Relaxed structures: P6/mmm La10Si8O3(10-10) on P63/mmc Ru(0001)

1 cell of La10Si8O3(10-10) on 8 of Ru(0001), with [0001] along [1-100]; the film is strained by +0.3% and −1.3% in the plane and +0.5% along its normal. The learned potential PET-MAD placed the film on the substrate, for up to three pairs of terminations. DFT then relaxed up to 6 Å on each side of the interface, with the rest of the substrate held and the rest of the film rigid, and the same atoms of each slab alone.

The interface (20 La, 6 O, 48 Ru and 16 Si atoms), relaxed in r2SCAN+rVV10:
90
Lattice="0 4.6751 0 -10.7966 0 0 0 0 43.2" pbc="T T F"
Ru -8.097 1.557 6.622
Ru -5.398 1.557 6.622
Ru -2.698 1.557 6.622
Ru 0.001 1.557 6.622
Ru -9.446 3.895 6.622
Ru -6.747 3.895 6.622
Ru -4.048 3.895 6.622
Ru -1.349 3.895 6.622
Ru -9.447 0.779 8.675
Ru -6.748 0.779 8.675
Ru -4.049 0.779 8.675
Ru -1.349 0.779 8.675
Ru -8.097 3.117 8.675
Ru -5.398 3.117 8.675
Ru -2.699 3.117 8.675
Ru 0 3.117 8.675
Ru -8.098 1.557 10.826
Ru -5.399 1.557 10.826
Ru -2.7 1.557 10.826
Ru -0.001 1.557 10.826
Ru -9.448 3.895 10.826
Ru -6.749 3.895 10.826
Ru -4.049 3.895 10.826
Ru -1.35 3.895 10.826
Ru -1.351 0.79 12.944
Ru -9.434 0.792 12.982
Ru -6.749 0.779 13.006
Ru -4.064 0.792 12.982
Ru -10.789 3.134 12.96
Ru -8.082 3.127 12.975
Ru -5.415 3.127 12.976
Ru -2.709 3.134 12.96
Ru -2.687 1.557 15.046
Ru -0.015 1.557 15.046
Ru -1.351 3.924 15.046
Ru -8.095 1.57 15.12
Ru -5.403 1.57 15.12
Ru -9.427 3.895 15.089
Ru -4.071 3.895 15.09
Ru -6.749 3.907 15.151
Ru -2.649 3.104 17.086
Ru -0.052 3.104 17.085
Ru -9.505 0.793 17.156
Ru -3.994 0.793 17.157
Ru -1.351 0.783 17.183
Ru -8.1 3.132 17.241
Ru -5.398 3.132 17.241
Ru -6.75 0.759 17.306
Si -8.27 1.477 19.1
Si -5.232 1.476 19.1
La -10.384 3.818 19.64
La -3.122 3.815 19.638
La -6.753 3.824 20.334
Si -1.354 1.428 20.944
La -9.239 1.432 22.206
La -4.261 1.42 22.206
O -9.632 3.763 22.491
O -3.865 3.751 22.504
La -1.351 3.762 23.087
Si -6.75 1.423 23.952
Si -2.531 1.413 24.933
Si -0.168 1.431 24.933
La -4.74 3.74 25.016
La -8.752 3.776 25.016
Si -9.813 1.44 27.011
La -6.742 1.421 27.01
Si -3.679 1.394 27.012
O -6.748 3.759 27.014
La -1.347 3.756 27.012
La -4.745 3.74 29.005
La -8.749 3.771 29.006
Si -2.53 1.408 29.089
Si -0.168 1.43 29.09
Si -6.743 1.417 30.169
La -1.348 3.758 31.02
La -9.442 1.42 31.773
La -4.043 1.42 31.776
O -9.451 3.757 31.776
O -4.052 3.758 31.777
La -6.748 3.758 32.532
Si -1.346 1.418 33.409
Si -7.932 1.417 34.473
Si -5.562 1.416 34.472
La -10.181 3.755 34.597
La -3.311 3.757 34.596
O -1.348 3.755 36.081
La -6.74 3.758 36.428
Si -8.991 1.419 36.544
Si -4.502 1.418 36.544
La -1.345 1.423 36.669

The strained slab of P6/mmm La10Si8O3(10-10) alone (20 La, 6 O and 16 Si atoms), relaxed in r2SCAN+rVV10:
42
Lattice="0 4.6751 0 -10.7966 0 0 0 0 30.24" pbc="T T F"
La -10.153 3.797 6.55
Si -7.966 1.459 6.571
Si -5.622 1.456 6.57
La -3.437 3.793 6.55
Si -1.397 1.457 7.402
La -6.794 3.795 8.317
O -9.762 3.799 8.984
O -3.829 3.791 8.987
La -9.463 1.462 9.216
La -4.127 1.453 9.218
La -1.396 3.796 9.941
Si -6.794 1.457 10.852
Si -2.577 1.449 11.926
Si -0.214 1.468 11.926
La -8.798 3.812 12.009
La -4.786 3.776 12.009
Si -3.725 1.43 14.005
Si -9.859 1.476 14.004
La -6.788 1.457 14.003
O -6.794 3.795 14.007
La -1.393 3.792 14.005
La -8.795 3.807 15.999
La -4.791 3.777 15.998
Si -2.576 1.444 16.082
Si -0.214 1.466 16.083
Si -6.789 1.454 17.162
La -1.394 3.794 18.013
La -9.488 1.456 18.766
La -4.089 1.457 18.769
O -9.497 3.794 18.769
O -4.098 3.794 18.77
La -6.794 3.795 19.525
Si -1.392 1.454 20.402
Si -7.978 1.454 21.466
Si -5.608 1.452 21.465
La -10.227 3.792 21.59
La -3.357 3.793 21.589
O -1.394 3.791 23.074
La -6.787 3.794 23.42
Si -9.037 1.455 23.537
Si -4.548 1.454 23.537
La -1.391 1.46 23.662

The interface (20 La, 6 O, 48 Ru and 16 Si atoms), relaxed in r2SCAN+rVV10:
90
Lattice="0 4.6751 0 -10.7966 0 0 0 0 43.2" pbc="T T F"
Ru -8.097 1.557 6.724
Ru -5.398 1.557 6.724
Ru -2.698 1.557 6.724
Ru 0.001 1.557 6.724
Ru -9.446 3.895 6.724
Ru -6.747 3.895 6.724
Ru -4.048 3.895 6.724
Ru -1.349 3.895 6.724
Ru -9.447 0.779 8.776
Ru -6.748 0.779 8.776
Ru -4.049 0.779 8.776
Ru -1.349 0.779 8.776
Ru -8.097 3.117 8.776
Ru -5.398 3.117 8.776
Ru -2.699 3.117 8.776
Ru 0 3.117 8.776
Ru -8.098 1.557 10.927
Ru -5.399 1.557 10.927
Ru -2.7 1.557 10.927
Ru -0.001 1.557 10.927
Ru -9.448 3.895 10.927
Ru -6.749 3.895 10.927
Ru -4.049 3.895 10.927
Ru -1.35 3.895 10.927
Ru -9.437 0.788 13.07
Ru -6.748 0.795 13.066
Ru -4.059 0.788 13.07
Ru -1.35 0.802 13.058
Ru -10.788 3.129 13.072
Ru -8.097 3.133 13.087
Ru -5.399 3.133 13.087
Ru -2.708 3.129 13.072
Ru -10.777 1.565 15.17
Ru -8.102 1.566 15.196
Ru -5.393 1.566 15.196
Ru -2.718 1.565 15.17
Ru -9.449 3.921 15.208
Ru -4.046 3.921 15.208
Ru -1.349 3.894 15.15
Ru -6.747 3.898 15.253
Ru -1.349 0.785 17.154
Ru -6.747 0.854 17.212
Ru -8.161 3.1 17.307
Ru -5.332 3.1 17.307
Ru -2.667 3.113 17.259
Ru -0.029 3.114 17.259
Ru -9.456 0.801 17.367
Ru -4.037 0.8 17.367
Si -9.797 3.933 19.283
Si -3.687 3.934 19.286
La -6.741 4.009 19.65
La -1.342 1.609 19.735
O -6.739 1.667 20.468
La -8.704 1.635 21.574
La -4.773 1.635 21.575
Si -2.545 3.953 21.556
Si -0.133 3.952 21.554
Si -6.737 3.977 22.921
La -1.336 1.625 23.551
O -9.444 1.634 24.337
O -4.045 1.634 24.338
La -9.435 3.972 24.334
La -4.035 3.972 24.337
La -6.741 1.635 25.089
Si -1.338 3.971 25.94
Si -7.922 3.965 27.021
Si -5.559 3.983 27.021
La -10.131 1.616 27.104
La -3.346 1.653 27.104
La -6.738 1.633 29.1
O -1.342 1.635 29.102
Si -9.07 3.945 29.1
Si -4.407 3.991 29.099
La -1.337 3.972 29.098
La -10.136 1.617 31.093
La -3.344 1.647 31.094
Si -7.922 3.959 31.177
Si -5.559 3.982 31.178
Si -1.35 3.965 32.249
La -6.743 1.635 33.15
La -9.506 3.97 33.83
La -3.989 3.975 33.837
O -9.235 1.632 34.11
O -4.258 1.638 34.123
La -1.351 1.633 34.817
Si -6.748 3.963 35.609
La -8.779 1.631 36.468
La -4.709 1.637 36.474
Si -2.527 3.97 36.526
Si -0.169 3.964 36.526

The strained slab of P6/mmm La10Si8O3(10-10) alone (20 La, 6 O and 16 Si atoms), relaxed in r2SCAN+rVV10:
42
Lattice="0 4.6751 0 -10.7966 0 0 0 0 30.24" pbc="T T F"
La -6.72 4.059 6.519
Si -9.831 4.058 6.717
Si -3.609 4.058 6.719
La -1.322 1.72 6.759
O -6.72 1.72 7.171
La -8.68 1.72 8.624
La -4.761 1.721 8.628
Si -2.502 4.058 8.778
Si -0.141 4.058 8.776
Si -6.72 4.058 9.87
La -1.319 1.72 10.712
O -9.427 1.72 11.474
O -4.027 1.721 11.476
La -9.418 4.058 11.472
La -4.018 4.058 11.475
La -6.723 1.722 12.227
Si -1.321 4.058 13.078
La -10.114 1.702 14.242
La -3.329 1.739 14.241
Si -7.905 4.051 14.158
Si -5.542 4.069 14.158
La -6.72 1.719 16.238
O -1.325 1.721 16.239
Si -9.052 4.032 16.237
Si -4.39 4.078 16.236
La -1.319 4.059 16.235
La -10.119 1.703 18.23
La -3.326 1.734 18.231
Si -7.904 4.046 18.314
Si -5.542 4.068 18.316
Si -1.332 4.052 19.386
La -6.725 1.722 20.288
La -9.488 4.056 20.967
La -3.971 4.062 20.974
O -9.217 1.718 21.248
O -4.241 1.724 21.261
La -1.333 1.72 21.954
Si -6.73 4.049 22.747
La -8.762 1.717 23.605
La -4.692 1.723 23.612
Si -2.51 4.056 23.663
Si -0.152 4.051 23.663

The interface (20 La, 6 O, 48 Ru and 16 Si atoms), relaxed in r2SCAN+rVV10:
90
Lattice="0 4.6751 0 -10.7966 0 0 0 0 44.8" pbc="T T F"
Ru -8.097 1.557 6.616
Ru -5.398 1.557 6.616
Ru -2.698 1.557 6.616
Ru 0.001 1.557 6.616
Ru -9.446 3.895 6.616
Ru -6.747 3.895 6.616
Ru -4.048 3.895 6.616
Ru -1.349 3.895 6.616
Ru -9.447 0.779 8.668
Ru -6.748 0.779 8.668
Ru -4.049 0.779 8.668
Ru -1.349 0.779 8.668
Ru -8.097 3.117 8.668
Ru -5.398 3.117 8.668
Ru -2.699 3.117 8.668
Ru 0 3.117 8.668
Ru -8.098 1.557 10.819
Ru -5.399 1.557 10.819
Ru -2.7 1.557 10.819
Ru -0.001 1.557 10.819
Ru -9.448 3.895 10.819
Ru -6.749 3.895 10.819
Ru -4.049 3.895 10.819
Ru -1.35 3.895 10.819
Ru -8.099 3.127 12.949
Ru -9.453 0.783 12.964
Ru -6.747 0.785 12.971
Ru -4.035 0.784 12.971
Ru -1.351 0.797 12.979
Ru -10.792 3.121 12.982
Ru -5.386 3.131 12.951
Ru -2.698 3.121 12.989
Ru -10.79 1.551 15.095
Ru -8.126 1.573 15.071
Ru -5.355 1.586 15.063
Ru -2.695 1.56 15.13
Ru -9.428 3.903 15.096
Ru -6.741 3.858 15.051
Ru -4.046 3.903 15.113
Ru -1.349 3.911 15.084
Ru -6.691 0.777 17.024
Ru -0.02 3.115 17.142
Ru -9.473 0.786 17.19
Ru -4.049 0.79 17.216
Ru -1.328 0.785 17.205
Ru -8.094 3.112 17.166
Ru -5.374 3.115 17.16
Ru -2.681 3.122 17.191
La -7.258 0.775 19.51
La -10.207 3.116 19.95
O -7.885 3.112 19.92
La -3.091 3.112 20.144
Si -4.797 0.775 21.036
Si -0.983 0.768 21.829
Si -9.385 0.777 21.984
La -7.077 3.111 22.143
La -4.954 0.772 23.928
La -10.617 3.108 23.867
Si -8.174 0.774 24.016
Si -1.965 0.769 24.023
O -5.242 3.11 24.473
La -7.076 3.125 26.02
La -3.071 3.095 26.02
Si -9.291 0.785 26.105
Si -0.857 0.762 26.103
Si -5.069 0.772 27.183
La -10.471 3.112 28.034
La -7.769 0.774 28.787
La -2.369 0.775 28.79
O -7.778 3.112 28.79
O -2.378 3.112 28.792
La -5.074 3.113 29.543
Si -10.468 0.774 30.393
Si -6.256 0.767 31.474
Si -3.893 0.786 31.474
La -8.465 3.094 31.558
La -1.68 3.131 31.557
La -10.438 0.777 33.441
Si -2.718 0.777 33.52
O -10.399 3.115 33.463
Si -7.353 0.769 33.614
La -5.068 3.11 33.561
La -1.619 3.115 35.446
Si -3.851 0.774 35.642
La -8.528 3.114 35.571
Si -6.243 0.772 35.761
Si -10.47 0.775 36.464
La -4.825 3.112 37.39
O -2.593 3.109 38.023
La -1.997 0.778 38.183

The strained slab of P6/mmm La10Si8O3(10-10) alone (20 La, 6 O and 16 Si atoms), relaxed in r2SCAN+rVV10:
42
Lattice="0 4.6751 0 -10.7966 0 0 0 0 32" pbc="T T F"
La -7.296 0.761 6.534
O -7.84 3.099 6.861
La -10.128 3.098 7.406
Si -5.008 0.76 8.291
Si -9.146 0.761 9.145
Si -0.742 0.759 9.063
La -2.977 3.097 9.25
La -6.916 3.099 9.313
Si -1.868 0.757 11.187
La -10.349 3.098 11.217
Si -8.022 0.764 11.27
La -4.942 0.76 11.283
O -4.925 3.097 11.386
La -6.959 3.113 13.232
La -2.955 3.082 13.232
Si -0.74 0.75 13.315
Si -9.175 0.772 13.317
Si -4.953 0.759 14.395
La -10.354 3.1 15.246
La -7.652 0.762 16
La -2.252 0.762 16.002
O -7.661 3.099 16.002
O -2.261 3.1 16.004
La -4.957 3.101 16.755
Si -10.351 0.762 17.605
Si -6.139 0.755 18.686
Si -3.776 0.773 18.686
La -8.348 3.082 18.77
La -1.563 3.118 18.769
La -10.321 0.765 20.653
Si -2.601 0.765 20.732
O -10.283 3.102 20.674
Si -7.236 0.757 20.826
La -4.951 3.098 20.773
La -1.503 3.103 22.657
La -8.411 3.102 22.783
Si -3.734 0.762 22.854
Si -6.126 0.76 22.973
Si -10.353 0.762 23.676
La -4.708 3.1 24.602
O -2.476 3.097 25.235
La -1.88 0.766 25.395
